Relaxed structures: SrAl2C2

Biaxial strain was applied to SrAl2C2 in the (0001) plane. Positive strain is tensile. Indices refer to the conventional cell of the ordered crystal (P-3m1). The atoms and the rest of the lattice relaxed, so that the only stress is the imposed one.

SrAl2C2 (P-3m1), relaxed in rSCAN (GPAW):
{"group": "P-3m1", "cell": {"a": 3.516, "c": 6.583}, "sites": [["Al", "2d", "1/3", "2/3", 0.3733], ["C", "2d", "1/3", "2/3", 0.6984], ["Sr", "1a", 0, 0, 0]]}

SrAl2C2 (P-3m1), relaxed in WC (SIESTA):
{"group": "P-3m1", "cell": {"a": 3.531, "c": 6.557}, "sites": [["Al", "2d", "1/3", "2/3", 0.3703], ["C", "2d", "1/3", "2/3", 0.7021], ["Sr", "1a", 0, 0, 0]]}

SrAl2C2 (P-3m1), +0.8% biaxial strain in the (0001) plane, relaxed in r2SCAN (VASP):
{"group": "P-3m1", "cell": {"a": 3.547, "c": 6.569}, "sites": [["Al", "2d", "1/3", "2/3", 0.3739], ["C", "2d", "1/3", "2/3", 0.6982], ["Sr", "1a", 0, 0, 0]]}

SrAl2C2 (P-3m1), +0.8% biaxial strain in the (0001) plane, relaxed in PBEsol (Quantum ESPRESSO):
{"group": "P-3m1", "cell": {"a": 3.536, "c": 6.513}, "sites": [["Al", "2d", "1/3", "2/3", 0.3714], ["C", "2d", "1/3", "2/3", 0.701], ["Sr", "1a", 0, 0, 0]]}

SrAl2C2 (P-3m1), +0.8% biaxial strain in the (0001) plane, relaxed in LDA (GPAW):
{"group": "P-3m1", "cell": {"a": 3.511, "c": 6.472}, "sites": [["Al", "2d", "1/3", "2/3", 0.3713], ["C", "2d", "1/3", "2/3", 0.7005], ["Sr", "1a", 0, 0, 0]]}

SrAl2C2 (P-3m1), +0.8% biaxial strain in the (0001) plane, relaxed in rSCAN (GPAW):
{"group": "P-3m1", "cell": {"a": 3.544, "c": 6.564}, "sites": [["Al", "2d", "1/3", "2/3", 0.3737], ["C", "2d", "1/3", "2/3", 0.6984], ["Sr", "1a", 0, 0, 0]]}

SrAl2C2 (P-3m1), +0.8% biaxial strain in the (0001) plane, relaxed in WC (SIESTA):
{"group": "P-3m1", "cell": {"a": 3.559, "c": 6.537}, "sites": [["Al", "2d", "1/3", "2/3", 0.3706], ["C", "2d", "1/3", "2/3", 0.7021], ["Sr", "1a", 0, 0, 0]]}

SrAl2C2 (P-3m1), +1.6% biaxial strain in the (0001) plane, relaxed in r2SCAN (VASP):
{"group": "P-3m1", "cell": {"a": 3.575, "c": 6.55}, "sites": [["Al", "2d", "1/3", "2/3", 0.3742], ["C", "2d", "1/3", "2/3", 0.6982], ["Sr", "1a", 0, 0, 0]]}

SrAl2C2 (P-3m1), +1.6% biaxial strain in the (0001) plane, relaxed in PBEsol (Quantum ESPRESSO):
{"group": "P-3m1", "cell": {"a": 3.564, "c": 6.494}, "sites": [["Al", "2d", "1/3", "2/3", 0.3717], ["C", "2d", "1/3", "2/3", 0.701], ["Sr", "1a", 0, 0, 0]]}

SrAl2C2 (P-3m1), +1.6% biaxial strain in the (0001) plane, relaxed in LDA (GPAW):
{"group": "P-3m1", "cell": {"a": 3.539, "c": 6.452}, "sites": [["Al", "2d", "1/3", "2/3", 0.3715], ["C", "2d", "1/3", "2/3", 0.7005], ["Sr", "1a", 0, 0, 0]]}

SrAl2C2 (P-3m1), +1.6% biaxial strain in the (0001) plane, relaxed in rSCAN (GPAW):
{"group": "P-3m1", "cell": {"a": 3.572, "c": 6.546}, "sites": [["Al", "2d", "1/3", "2/3", 0.374], ["C", "2d", "1/3", "2/3", 0.6983], ["Sr", "1a", 0, 0, 0]]}

SrAl2C2 (P-3m1), +1.6% biaxial strain in the (0001) plane, relaxed in WC (SIESTA):
{"group": "P-3m1", "cell": {"a": 3.587, "c": 6.516}, "sites": [["Al", "2d", "1/3", "2/3", 0.3708], ["C", "2d", "1/3", "2/3", 0.702], ["Sr", "1a", 0, 0, 0]]}

SrAl2C2 (P-3m1), +2.4% biaxial strain in the (0001) plane, relaxed in r2SCAN (VASP):
{"group": "P-3m1", "cell": {"a": 3.603, "c": 6.532}, "sites": [["Al", "2d", "1/3", "2/3", 0.3746], ["C", "2d", "1/3", "2/3", 0.6982], ["Sr", "1a", 0, 0, 0]]}

SrAl2C2 (P-3m1), +2.4% biaxial strain in the (0001) plane, relaxed in PBEsol (Quantum ESPRESSO):
{"group": "P-3m1", "cell": {"a": 3.592, "c": 6.474}, "sites": [["Al", "2d", "1/3", "2/3", 0.3719], ["C", "2d", "1/3", "2/3", 0.701], ["Sr", "1a", 0, 0, 0]]}

SrAl2C2 (P-3m1), +2.4% biaxial strain in the (0001) plane, relaxed in LDA (GPAW):
{"group": "P-3m1", "cell": {"a": 3.567, "c": 6.431}, "sites": [["Al", "2d", "1/3", "2/3", 0.3718], ["C", "2d", "1/3", "2/3", 0.7005], ["Sr", "1a", 0, 0, 0]]}

SrAl2C2 (P-3m1), +2.4% biaxial strain in the (0001) plane, relaxed in rSCAN (GPAW):
{"group": "P-3m1", "cell": {"a": 3.6, "c": 6.527}, "sites": [["Al", "2d", "1/3", "2/3", 0.3744], ["C", "2d", "1/3", "2/3", 0.6983], ["Sr", "1a", 0, 0, 0]]}

SrAl2C2 (P-3m1), +2.4% biaxial strain in the (0001) plane, relaxed in WC (SIESTA):
{"group": "P-3m1", "cell": {"a": 3.616, "c": 6.496}, "sites": [["Al", "2d", "1/3", "2/3", 0.3711], ["C", "2d", "1/3", "2/3", 0.7021], ["Sr", "1a", 0, 0, 0]]}

SrAl2C2 (P-3m1), +2.4% biaxial strain in the (0001) plane, other dimensions held, relaxed in r2SCAN (VASP):
{"group": "P-3m1", "cell": {"a": 3.603, "c": 6.587}, "sites": [["Al", "2d", "1/3", "2/3", 0.3748], ["C", "2d", "1/3", "2/3", 0.6973], ["Sr", "1a", 0, 0, 0]]}

SrAl2C2 (P-3m1), +2.4% biaxial strain in the (0001) plane, other dimensions held, relaxed in PBEsol (Quantum ESPRESSO):
{"group": "P-3m1", "cell": {"a": 3.592, "c": 6.533}, "sites": [["Al", "2d", "1/3", "2/3", 0.3722], ["C", "2d", "1/3", "2/3", 0.7], ["Sr", "1a", 0, 0, 0]]}

SrAl2C2 (P-3m1), +2.4% biaxial strain in the (0001) plane, other dimensions held, relaxed in LDA (GPAW):
{"group": "P-3m1", "cell": {"a": 3.567, "c": 6.493}, "sites": [["Al", "2d", "1/3", "2/3", 0.3721], ["C", "2d", "1/3", "2/3", 0.6995], ["Sr", "1a", 0, 0, 0]]}

SrAl2C2 (P-3m1), +2.4% biaxial strain in the (0001) plane, other dimensions held, relaxed in rSCAN (GPAW):
{"group": "P-3m1", "cell": {"a": 3.6, "c": 6.583}, "sites": [["Al", "2d", "1/3", "2/3", 0.3746], ["C", "2d", "1/3", "2/3", 0.6974], ["Sr", "1a", 0, 0, 0]]}

SrAl2C2 (P-3m1), +2.4% biaxial strain in the (0001) plane, other dimensions held, relaxed in WC (SIESTA):
{"group": "P-3m1", "cell": {"a": 3.616, "c": 6.557}, "sites": [["Al", "2d", "1/3", "2/3", 0.3714], ["C", "2d", "1/3", "2/3", 0.7011], ["Sr", "1a", 0, 0, 0]]}
